Relaxed structures from a DFT study of interstitial H near the interface of amorphous Al2O3 on amorphous InGaZnO4

They can include metastable forms and reference structures, such as a clean host or a free molecule. Learned potentials proposed many of the starting structures, and made any amorphous part.

A periodic cell (Al52Ga20HIn20O158Zn20, net moment 1 μB), relaxed in r2SCAN:
271
Lattice="11 0 0 0 11 0 0 0 25.6374" pbc="T T T"
O 7.58 9.488 0.228
O 0.286 9.923 0.249
Ga 8.303 3.763 0.323
In 2.575 3.955 0.5
Zn 6.948 0.259 0.686
Zn 3.556 0.546 0.688
O 5.714 7.193 0.67
Ga 5.696 5.306 1.088
O 8.97 5.338 1.108
In 3.583 7.519 1.085
O 1.394 7.725 1.141
In 9.417 9.095 1.061
O 5.849 3.232 1.182
In 10.952 6.15 1.182
O 3.841 5.393 1.318
O 3.083 2.21 1.647
O 9.086 2.671 1.616
Zn 10.99 2.898 1.649
O 3.349 9.813 1.594
O 0.409 0.975 1.75
Zn 1.472 9.647 1.853
O 0.931 4.476 2.191
O 5.824 0.289 2.351
O 9.645 7.55 2.546
O 8.8 10.605 2.471
Ga 5.804 2.12 2.582
O 6.394 5.555 2.876
Zn 8.448 5.819 2.97
Ga 10.373 0.307 3.1
O 4.299 7.699 3.096
Ga 2.842 2.03 3.443
Zn 8.856 2.882 3.519
O 0.404 9.732 3.506
In 4.278 9.881 3.49
O 1.051 6.722 3.714
O 7.167 2.087 3.827
O 4.596 2.684 3.897
Zn 4.988 4.696 3.988
Ga 1.336 4.878 3.982
Ga 10.734 7.987 3.985
O 2.904 0.359 4.147
In 7.382 10.922 4.138
O 9.352 4.555 4.271
Zn 2.874 7.123 4.28
In 6.033 7.322 4.302
O 1.633 3.009 4.374
O 10.107 1.472 4.497
O 6.032 9.388 4.461
O 3.203 5.191 4.57
O 7.928 6.896 5.013
Zn 1.607 10.198 5.046
O 2.962 8.841 5.13
Ga 5.706 2.421 5.515
O 6.17 4.228 5.541
O 8.768 10.066 5.489
Zn 0.114 2.962 5.671
O 10.649 8.126 5.785
O 6.579 0.891 5.944
O 0.844 4.913 5.904
In 8.273 4.988 5.979
O 5.052 6.826 6.13
In 2.784 4.047 6.386
In 9.764 0.552 6.5
O 4.131 2.327 6.593
In 8.662 8.242 6.609
O 0.822 10.753 6.735
Zn 0.283 6.537 6.75
In 3.875 8.3 6.94
O 9.706 2.639 7.034
Zn 2.722 0.936 7.114
O 1.479 2.53 7.186
O 4.13 10.404 7.315
Zn 5.636 5.395 7.384
O 9.399 6.3 7.401
O 1.743 7.688 7.606
In 6.34 10.827 7.675
O 7.416 4.436 7.809
O 7.018 8.814 7.793
Ga 0.804 9.294 7.901
O 3.983 4.512 8.031
O 8.422 0.415 8.153
In 8.074 2.557 8.527
Ga 4.397 2.72 8.56
O 10.105 9.046 8.626
O 6.062 1.883 8.65
In 0.232 3.053 8.809
Zn 8.524 5.52 9.04
O 3.313 1.178 9.125
O 4.182 8.33 9.051
Ga 3.859 10.226 9.223
O 5.914 6.113 9.272
O 1.942 9.773 9.347
O 10.93 1.118 9.543
Zn 2.264 7.598 9.574
O 9.426 3.812 9.659
In 6.293 8.15 9.658
O 5.681 10.394 9.813
O 1.676 3.899 10.021
In 9.345 10.919 10.001
Zn 1.629 0.522 10.122
Ga 9.987 7.891 10.142
O 8.292 7.095 10.207
O 0.507 6.928 10.342
O 4.533 3.422 10.383
Ga 4.696 5.286 10.357
Zn 6.099 1.269 10.559
O 8.054 1.504 10.593
O 3.206 6.411 10.772
Ga 2.875 3.007 11.193
O 9.762 9.36 11.307
In 1.198 5.337 11.605
O 2.173 1.4 11.704
In 9.192 2.833 11.734
O 3.382 9.365 11.822
O 5.448 5.934 12.027
H 9.739 5.9 12.03
Zn 7.549 6.293 11.974
Ga 4.226 7.512 11.977
O 5.893 8.494 11.963
O 5.212 1.225 12.241
O 10.94 3.698 12.279
O 8.08 4.511 12.386
Zn 4.998 10.331 12.384
O 2.845 4.24 12.528
O 10.12 1.063 12.76
Ga 0.941 1.26 13.049
Ga 9.8 8.932 13.108
O 8.291 7.762 13.228
Ga 2.295 9.121 13.323
Zn 4.354 4.896 13.436
O 0.553 8.271 13.415
O 3.268 7.364 13.515
Ga 5.928 2.032 13.692
O 0.666 5.598 13.68
O 7.785 2.18 13.77
Ga 6.68 8.449 13.772
O 1.532 10.748 13.917
O 5.87 3.836 14.027
Al 0.076 3.997 14.071
Al 7.747 4.056 14.066
O 6.246 10.203 14.068
O 0.999 2.513 14.344
O 9.498 9.935 14.599
Al 0.671 6.991 14.66
In 9.314 1.065 14.787
O 9.442 3.818 14.841
O 7.471 5.585 15.036
O 3.132 9.246 15.109
O 5.742 7.617 15.23
O 4.133 5.706 15.346
Al 3.661 7.522 15.333
O 5.32 1.455 15.384
O 10.216 7.239 15.605
Al 1.959 10.444 15.657
Al 6.188 10.936 15.675
O 3.079 3.412 15.841
Al 5.834 5.698 15.832
O 1.99 6.799 15.77
Al 8.652 6.494 16.048
Al 1.417 2.526 16.092
O 0.671 4.27 16.102
Al 2.46 5.062 16.089
Al 9.841 8.978 16.066
O 7.832 0.311 16.226
O 2.256 1.004 16.32
Al 4.603 2.769 16.42
O 8.199 8.248 16.367
O 0.479 9.669 16.381
O 10.537 1.877 16.472
Al 9.828 3.581 16.668
O 5.752 4.109 16.783
O 5.54 9.759 16.804
Al 6.524 8.227 16.941
O 8.079 2.811 17.239
O 8.933 5.15 17.197
O 3.977 7.672 17.304
O 6.656 6.398 17.372
Al 7.288 4.325 17.629
O 2.738 10.17 17.712
Al 7.904 1.155 17.779
O 4.302 1.945 17.939
O 2.532 5.218 17.864
Al 4.201 9.319 17.859
O 1.544 2.587 18.072
Al 0.993 9.591 18.095
Al 2.641 1.062 18.157
Al 2.742 6.885 18.339
O 10.32 3.519 18.505
Al 1.16 4.315 18.641
O 1.382 7.956 18.575
O 10.194 9.102 18.572
O 6.491 0.541 18.655
Al 10.889 1.798 18.652
O 6.754 8.51 18.722
O 0.875 0.216 18.842
O 9.327 0.82 18.765
O 0.122 5.756 18.894
Al 9.463 5.053 19.221
Al 7.211 6.795 19.153
O 7.475 4.745 19.339
O 8.948 6.84 19.341
Al 10.701 7.446 19.284
Al 5.125 1.523 19.481
O 4.56 9.354 19.645
Al 9.483 10.309 19.668
Al 6.388 9.978 19.8
O 3.342 0.9 19.901
O 3.465 6.75 19.955
O 1.879 4.255 20.352
O 5.957 6.397 20.355
O 0.448 1.928 20.46
O 5.996 2.81 20.464
O 7.997 10.185 20.525
Al 0.978 0.212 20.73
Al 6.161 4.632 20.794
Al 4.851 7.772 20.751
O 5.573 0.361 20.889
O 2.071 9.769 20.861
O 9.779 4.716 20.953
O 0.113 7.485 21.014
Al 3.762 10.482 20.958
Al 2.955 5.484 21.065
O 10.448 10.381 21.098
Al 1.303 3.011 21.486
O 6.207 8.783 21.473
O 4.384 4.582 21.641
Al 6.603 1.666 21.829
Al 0.064 5.791 21.824
Al 1.669 8.182 21.783
O 3.62 8.253 22.018
O 1.834 6.289 22.168
Al 7.595 9.622 22.151
O 8.271 2.348 22.262
O 7.195 4.864 22.309
Al 8.878 4.201 22.399
O 1.005 0.481 22.547
O 2.699 2.467 22.507
O 0.445 3.987 22.651
O 3.873 10.941 22.771
Al 4.149 3.381 22.924
Al 10.613 10.252 22.885
O 6.989 0.109 23.021
O 9.065 9.086 23.005
O 5.617 2.41 23.137
O 9.793 5.948 23.102
Al 2.476 0.867 23.318
O 0.772 8.867 23.287
O 5.032 6.442 23.618
Al 4.151 7.913 23.645
Al 6.587 5.765 23.72
Al 9.285 7.471 23.775
Al 5.353 10.834 23.755
Al 8.71 1.732 23.884
O 10.004 0.541 24.201
O 9.317 3.552 24.216
O 7.586 7.171 24.204
Al 0.103 3.95 24.344
O 5.365 9.128 24.263
O 4.064 3.486 24.692
O 2.834 8.052 24.775
O 2.154 0.547 24.979
Al 5.718 2.654 25.03
Al 1.051 8.402 25.024
O 6.7 4.613 25.107
O 5.2 0.82 25.239
O 7.507 1.96 25.191
O 0.997 5.164 25.227
O 10.272 7.673 25.242
Al 6.565 8.227 25.213
O 0.59 2.589 25.355
Al 0.448 0.755 25.515

A periodic cell (Al52Ga20HIn20O158Zn20, charge +1), relaxed in r2SCAN:
271
Lattice="11 0 0 0 11 0 0 0 25.6374" pbc="T T T"
O 7.57 9.48 0.218
O 0.281 9.922 0.244
Ga 8.305 3.753 0.302
In 2.574 3.947 0.494
Zn 6.967 0.254 0.707
Zn 3.555 0.544 0.692
O 5.705 7.182 0.658
In 9.41 9.1 1.034
Ga 5.692 5.295 1.064
O 8.973 5.332 1.079
In 3.579 7.512 1.081
O 1.396 7.727 1.145
O 5.842 3.233 1.166
In 10.951 6.149 1.165
O 3.839 5.381 1.327
O 9.089 2.666 1.599
Zn 10.991 2.905 1.637
O 3.329 9.836 1.627
O 0.41 0.981 1.742
O 3.087 2.203 1.658
Zn 1.455 9.651 1.847
O 0.928 4.484 2.177
O 5.813 0.302 2.367
O 8.759 10.637 2.418
O 9.621 7.56 2.52
Ga 5.763 2.135 2.566
O 6.386 5.562 2.853
Zn 8.434 5.833 2.922
Ga 10.332 0.326 3.061
O 4.274 7.709 3.085
Ga 2.82 2.034 3.45
Zn 8.835 2.905 3.488
O 0.361 9.751 3.482
In 4.228 9.895 3.526
O 1.01 6.725 3.713
O 7.133 2.142 3.815
O 4.572 2.713 3.888
Zn 4.95 4.724 3.935
Ga 1.301 4.884 3.971
Ga 10.701 8.002 3.958
In 7.335 10.942 4.091
O 2.887 0.399 4.246
O 9.363 4.576 4.23
Zn 2.84 7.126 4.246
In 6.017 7.342 4.258
O 1.6 3.022 4.354
O 10.076 1.492 4.463
O 5.994 9.405 4.471
O 3.175 5.201 4.561
O 7.914 6.921 4.961
Zn 1.536 10.19 5.036
O 2.897 8.841 5.104
O 8.737 10.075 5.413
Ga 5.728 2.47 5.469
O 6.151 4.288 5.517
Zn 0.119 2.962 5.651
O 10.638 8.175 5.761
O 6.582 0.931 5.912
O 0.833 4.929 5.911
In 8.283 5.024 5.922
O 5.01 6.843 6.071
In 9.725 0.557 6.426
In 2.78 4.101 6.387
In 8.636 8.262 6.537
O 4.149 2.407 6.57
Zn 0.27 6.573 6.71
O 0.763 10.773 6.726
In 3.832 8.298 6.902
Zn 2.749 0.953 6.979
O 9.752 2.626 7.032
O 1.513 2.546 7.157
O 4.111 10.415 7.225
Zn 5.659 5.395 7.27
O 9.386 6.341 7.331
O 1.694 7.718 7.598
In 6.326 10.866 7.627
O 7.016 8.862 7.724
O 7.469 4.44 7.756
Ga 0.75 9.323 7.894
O 8.426 0.431 8.107
O 3.982 4.556 8.084
In 8.099 2.575 8.477
Ga 4.381 2.699 8.518
O 6.079 1.938 8.587
O 10.084 9.06 8.688
In 0.247 3.029 8.764
O 3.284 1.178 9.036
Zn 8.582 5.555 8.965
O 4.152 8.351 9.007
O 5.908 6.144 9.111
Ga 3.833 10.249 9.122
O 1.917 9.793 9.329
In 6.307 8.158 9.542
O 9.462 3.845 9.64
Zn 2.156 7.647 9.561
O 10.928 1.174 9.658
O 5.628 10.487 9.725
In 9.359 10.892 9.931
O 1.678 3.853 10.035
Zn 1.663 0.569 10.089
Ga 4.58 5.273 10.05
O 8.308 7.071 10.195
O 4.529 3.395 10.337
O 0.431 6.87 10.349
Ga 9.966 7.924 10.26
Zn 6.098 1.342 10.485
O 8.069 1.505 10.541
O 3.111 6.4 10.687
Ga 2.938 3.028 11.225
O 9.847 9.431 11.364
In 1.146 5.258 11.534
In 9.154 2.864 11.648
O 5.864 8.51 11.616
O 2.279 1.387 11.709
O 5.374 5.825 11.739
Zn 7.337 6.117 11.72
Ga 4.248 7.503 11.716
O 3.355 9.315 11.77
Zn 5.103 10.31 12.134
O 5.246 1.217 12.18
O 0.012 3.341 12.327
O 8.21 4.553 12.413
O 2.823 4.28 12.564
O 10.194 0.781 12.767
Ga 0.914 1.502 12.912
Ga 10.556 9.881 13.057
O 7.654 7.394 13.24
Zn 4.449 4.958 13.343
O 0.752 8.321 13.295
Ga 2.401 9.264 13.298
O 0.332 5.579 13.453
Ga 5.944 2.016 13.642
O 4.252 7.504 13.557
O 7.822 2.132 13.681
Ga 6.09 8.239 13.734
O 5.925 3.83 13.944
H 7.81 6.727 13.935
O 1.348 10.742 13.85
Al 7.779 4.029 14.05
O 6.027 10.054 14.022
Al 0.06 3.959 14.126
O 1.006 2.476 14.39
Al 0.592 6.964 14.442
O 9.5 9.931 14.549
In 9.27 1.073 14.851
O 9.425 3.695 14.868
O 3.058 9.188 15.049
O 7.522 5.54 15.106
O 5.329 1.434 15.326
O 4.186 5.637 15.368
O 2.041 6.685 15.36
Al 3.735 7.468 15.36
O 10.195 7.172 15.482
O 5.777 7.547 15.515
Al 6.115 10.855 15.604
Al 1.896 10.386 15.679
O 3.096 3.364 15.844
Al 5.86 5.684 15.94
Al 9.839 8.905 15.923
O 0.678 4.271 15.992
Al 2.488 5.027 16.01
Al 1.447 2.499 16.107
O 7.757 0.271 16.186
Al 8.686 6.449 16.178
O 2.249 0.949 16.288
Al 4.623 2.724 16.414
O 0.433 9.594 16.385
O 10.549 1.835 16.5
O 8.286 8.21 16.468
Al 9.816 3.515 16.702
O 5.781 4.059 16.809
O 5.531 9.73 16.835
Al 6.604 8.233 17.008
O 8.088 2.753 17.254
O 8.985 5.08 17.251
O 3.859 7.638 17.286
O 6.762 6.32 17.459
Al 7.309 4.272 17.686
O 2.703 10.105 17.663
Al 7.879 1.085 17.771
O 2.466 5.228 17.783
O 4.31 1.872 17.915
Al 4.175 9.269 17.865
O 1.564 2.562 18.042
Al 2.638 1.003 18.142
Al 0.948 9.539 18.119
Al 2.718 6.838 18.388
O 10.353 3.476 18.515
Al 10.893 1.748 18.643
O 1.363 7.903 18.579
O 6.489 0.488 18.677
O 9.322 0.766 18.743
Al 1.179 4.278 18.663
O 10.221 9.068 18.689
O 0.889 0.189 18.826
O 6.774 8.469 18.772
O 0.144 5.711 18.964
Al 7.239 6.753 19.213
Al 9.488 4.996 19.27
Al 10.703 7.41 19.343
O 7.512 4.665 19.397
O 8.968 6.783 19.382
Al 5.113 1.466 19.481
O 4.55 9.296 19.641
Al 9.468 10.289 19.706
Al 6.379 9.942 19.832
O 3.341 0.834 19.88
O 3.484 6.69 19.963
O 1.935 4.203 20.341
O 0.469 1.904 20.444
O 5.965 6.345 20.374
O 5.977 2.758 20.466
O 7.983 10.177 20.558
Al 0.979 0.187 20.735
Al 6.165 4.576 20.812
Al 4.861 7.726 20.766
O 5.553 0.31 20.901
O 2.052 9.731 20.856
O 9.8 4.658 20.992
Al 3.752 10.425 20.971
Al 2.974 5.441 21.092
O 0.108 7.451 21.066
O 10.436 10.397 21.124
Al 1.327 2.974 21.484
O 6.213 8.742 21.479
O 4.404 4.547 21.66
Al 6.597 1.617 21.831
Al 1.665 8.158 21.804
Al 0.081 5.75 21.861
O 3.622 8.245 22.01
O 1.856 6.265 22.176
Al 7.593 9.591 22.176
O 8.26 2.312 22.259
O 7.194 4.831 22.32
Al 8.862 4.154 22.41
O 1.014 0.47 22.549
O 2.722 2.425 22.495
O 0.509 3.975 22.655
O 3.868 10.903 22.782
Al 4.157 3.342 22.93
Al 10.616 10.243 22.899
O 6.987 0.082 23.033
O 9.073 9.064 23.015
O 5.617 2.365 23.142
O 9.808 5.91 23.133
Al 2.483 0.841 23.324
O 0.782 8.863 23.296
O 5.031 6.436 23.598
Al 4.152 7.906 23.642
Al 6.584 5.755 23.711
Al 9.293 7.444 23.777
Al 5.35 10.821 23.769
Al 8.704 1.702 23.882
O 10.007 0.528 24.206
O 9.328 3.519 24.199
O 7.587 7.159 24.195
Al 0.111 3.947 24.335
O 5.364 9.113 24.261
O 4.066 3.466 24.693
O 2.838 8.048 24.777
O 2.155 0.536 24.985
Al 5.718 2.63 25.029
Al 1.054 8.4 25.028
O 6.704 4.605 25.096
O 7.508 1.949 25.192
O 1.004 5.163 25.22
O 10.279 7.666 25.24
Al 6.564 8.214 25.206
O 5.203 0.803 25.255
O 0.603 2.59 25.35
Al 0.451 0.756 25.511

A periodic cell (Al52Ga20HIn20O158Zn20, net moment 1 μB), relaxed in r2SCAN:
271
Lattice="11 0 0 0 11 0 0 0 25.6374" pbc="T T T"
O 7.577 9.498 0.215
O 0.277 9.928 0.233
Ga 8.294 3.777 0.326
In 2.566 3.963 0.511
O 5.693 7.199 0.648
Zn 6.965 0.271 0.714
Zn 3.55 0.556 0.694
Ga 5.687 5.314 1.086
O 8.959 5.358 1.093
In 3.568 7.531 1.096
O 1.384 7.734 1.134
In 9.411 9.102 1.062
O 5.846 3.242 1.179
In 10.947 6.155 1.176
O 3.834 5.403 1.317
O 9.085 2.688 1.612
O 3.335 9.83 1.608
O 0.397 0.979 1.742
O 3.085 2.215 1.657
Zn 10.992 2.906 1.659
Zn 1.456 9.657 1.85
O 0.94 4.493 2.176
O 5.817 0.311 2.359
O 8.777 10.63 2.447
O 9.648 7.56 2.538
Ga 5.786 2.142 2.588
O 6.39 5.569 2.865
Zn 8.444 5.837 2.964
Ga 10.353 0.318 3.095
O 4.285 7.714 3.101
Ga 2.838 2.046 3.458
Zn 8.855 2.9 3.52
O 0.392 9.748 3.503
In 4.255 9.898 3.511
O 1.053 6.73 3.718
O 7.154 2.125 3.832
O 4.589 2.711 3.911
Zn 4.986 4.723 3.989
Ga 1.332 4.888 3.987
Ga 10.733 7.995 3.983
In 7.363 10.948 4.136
O 2.904 0.39 4.202
O 1.595 3.023 4.339
O 9.379 4.578 4.251
Zn 2.872 7.134 4.302
In 6.03 7.344 4.299
O 10.089 1.489 4.489
O 6.016 9.409 4.471
O 3.202 5.201 4.594
O 7.933 6.909 4.994
O 2.945 8.856 5.147
Zn 1.58 10.208 5.059
Ga 5.729 2.465 5.518
O 6.181 4.275 5.545
O 8.757 10.083 5.469
Zn 0.141 2.964 5.668
O 10.656 8.155 5.785
O 0.862 4.935 5.931
O 6.588 0.929 5.955
In 8.311 5.007 5.969
O 5.042 6.846 6.128
In 2.81 4.122 6.45
In 9.753 0.567 6.486
O 4.165 2.412 6.629
In 8.651 8.26 6.577
Zn 0.29 6.569 6.758
O 0.811 10.783 6.753
O 9.743 2.661 7.047
In 3.877 8.323 6.952
Zn 2.774 0.963 7.069
O 1.529 2.551 7.173
Zn 5.685 5.417 7.346
O 4.155 10.431 7.321
O 9.402 6.34 7.398
O 1.733 7.714 7.647
In 6.358 10.862 7.687
O 7.451 4.447 7.804
O 7.034 8.852 7.793
Ga 0.798 9.329 7.918
O 4.034 4.56 8.141
O 8.437 0.454 8.166
In 8.093 2.587 8.542
Ga 4.405 2.72 8.606
O 6.074 1.905 8.688
O 10.117 9.094 8.69
In 0.242 3.061 8.761
Zn 8.539 5.562 9.026
O 3.319 1.191 9.12
O 4.198 8.356 9.069
O 5.967 6.153 9.235
Ga 3.876 10.256 9.228
O 1.953 9.803 9.368
Zn 2.257 7.687 9.61
O 10.922 1.199 9.653
O 9.475 3.87 9.675
In 6.327 8.186 9.651
O 5.684 10.418 9.863
O 1.71 3.861 10.009
In 9.344 10.953 10.025
Zn 1.645 0.577 10.099
Ga 4.653 5.294 10.178
Ga 9.976 7.952 10.193
O 8.324 7.091 10.262
O 4.52 3.431 10.452
O 0.494 6.987 10.459
Zn 6.127 1.293 10.593
O 8.072 1.579 10.608
O 3.188 6.397 10.723
Ga 2.879 3.026 11.267
O 9.778 9.411 11.377
In 1.228 5.323 11.476
O 2.204 1.402 11.725
In 9.276 2.905 11.694
O 3.402 9.315 11.825
O 5.437 5.9 11.933
Zn 7.473 6.272 11.932
Ga 4.257 7.491 11.927
O 5.933 8.46 11.982
O 5.191 1.222 12.257
O 0.029 3.771 12.342
Zn 5.035 10.309 12.354
O 8.281 4.625 12.474
O 2.737 4.293 12.62
O 10.114 1.107 12.752
Ga 0.944 1.197 13.025
Ga 9.799 8.988 13.174
H 10.137 5.848 13.316
O 8.356 7.736 13.267
Ga 2.302 9.042 13.309
Zn 4.361 4.944 13.362
O 3.303 7.29 13.47
O 0.533 8.246 13.502
Ga 5.907 2.063 13.684
O 7.751 2.188 13.735
O 10.981 5.728 13.788
Ga 6.728 8.423 13.782
O 1.551 10.691 13.872
O 5.886 3.892 14.005
Al 7.779 4.046 14.064
O 6.276 10.175 14.064
Al 0.078 3.916 14.16
O 0.98 2.407 14.358
O 9.525 9.967 14.687
In 9.295 1.099 14.771
Al 0.532 7.066 14.825
O 9.431 3.639 14.894
O 7.538 5.561 15.061
O 3.118 9.181 15.093
O 5.735 7.567 15.208
O 4.149 5.665 15.35
Al 3.675 7.469 15.289
O 5.339 1.449 15.375
O 1.987 6.7 15.642
Al 1.968 10.421 15.608
Al 6.198 10.918 15.659
O 3.11 3.358 15.834
Al 5.864 5.631 15.768
O 0.742 4.266 15.935
O 10.191 7.291 15.892
Al 1.445 2.487 16.089
Al 2.509 5.01 16.066
O 7.829 0.321 16.231
Al 8.58 6.53 16.191
Al 9.798 9.051 16.242
O 2.282 0.962 16.313
O 8.119 8.312 16.35
Al 4.623 2.729 16.431
O 0.52 9.663 16.365
O 10.566 1.855 16.543
Al 9.752 3.495 16.718
O 5.762 4.082 16.776
O 5.511 9.747 16.778
Al 6.463 8.207 16.918
O 8.934 5.095 17.221
O 8.061 2.78 17.297
O 6.717 6.372 17.333
O 3.963 7.644 17.292
Al 7.272 4.306 17.652
O 2.763 10.157 17.738
Al 7.883 1.117 17.802
O 2.509 5.206 17.838
O 4.317 1.92 17.948
Al 4.208 9.291 17.869
O 1.57 2.584 18.048
Al 1.036 9.591 18.066
Al 2.659 1.039 18.155
Al 2.74 6.862 18.346
O 10.343 3.505 18.503
O 1.369 7.941 18.533
O 10.154 9.107 18.453
Al 10.896 1.77 18.61
O 6.474 0.497 18.661
Al 1.172 4.29 18.67
O 6.696 8.473 18.706
O 0.875 0.199 18.823
O 9.321 0.8 18.765
O 0.13 5.737 18.888
Al 9.465 5.043 19.203
Al 7.196 6.778 19.153
Al 10.701 7.432 19.232
O 7.461 4.749 19.349
O 8.944 6.842 19.271
Al 5.121 1.498 19.498
Al 9.48 10.284 19.645
O 4.547 9.333 19.655
Al 6.373 9.945 19.81
O 3.336 0.887 19.909
O 3.449 6.732 19.958
O 5.937 6.38 20.348
O 0.455 1.919 20.43
O 1.884 4.236 20.359
O 5.995 2.795 20.462
O 7.998 10.132 20.503
Al 0.979 0.204 20.712
Al 6.147 4.619 20.807
Al 4.84 7.756 20.763
O 2.061 9.755 20.841
O 5.57 0.341 20.895
O 9.758 4.727 20.935
O 0.1 7.492 20.966
Al 3.752 10.463 20.967
Al 2.944 5.473 21.081
O 10.454 10.355 21.066
Al 1.286 2.992 21.49
O 6.204 8.764 21.466
O 4.373 4.567 21.643
Al 6.601 1.656 21.84
Al 0.04 5.802 21.803
Al 1.652 8.182 21.772
O 3.606 8.254 22.015
Al 7.587 9.613 22.148
O 1.805 6.291 22.153
O 8.267 2.348 22.26
O 7.186 4.863 22.308
Al 8.874 4.208 22.398
O 1 0.479 22.523
O 2.683 2.466 22.514
O 0.413 3.98 22.634
O 3.862 10.938 22.771
Al 4.138 3.371 22.934
Al 10.605 10.252 22.871
O 6.98 0.102 23.008
O 9.062 9.088 22.993
O 5.606 2.401 23.135
O 9.774 5.962 23.077
Al 2.464 0.861 23.317
O 0.763 8.865 23.27
O 5.02 6.446 23.576
Al 4.142 7.917 23.645
Al 6.574 5.771 23.716
Al 9.273 7.476 23.775
Al 5.346 10.84 23.762
Al 8.715 1.748 23.888
O 10.003 0.548 24.18
O 9.311 3.564 24.21
O 7.572 7.181 24.194
Al 0.1 3.949 24.339
O 5.359 9.131 24.251
O 4.056 3.487 24.697
O 2.825 8.059 24.771
O 2.146 0.548 24.976
Al 5.713 2.654 25.036
Al 1.042 8.407 25.018
O 6.689 4.62 25.098
O 5.196 0.823 25.242
O 7.505 1.965 25.187
O 0.992 5.17 25.209
O 10.266 7.677 25.23
Al 6.559 8.239 25.212
O 0.581 2.591 25.349
Al 0.441 0.759 25.515
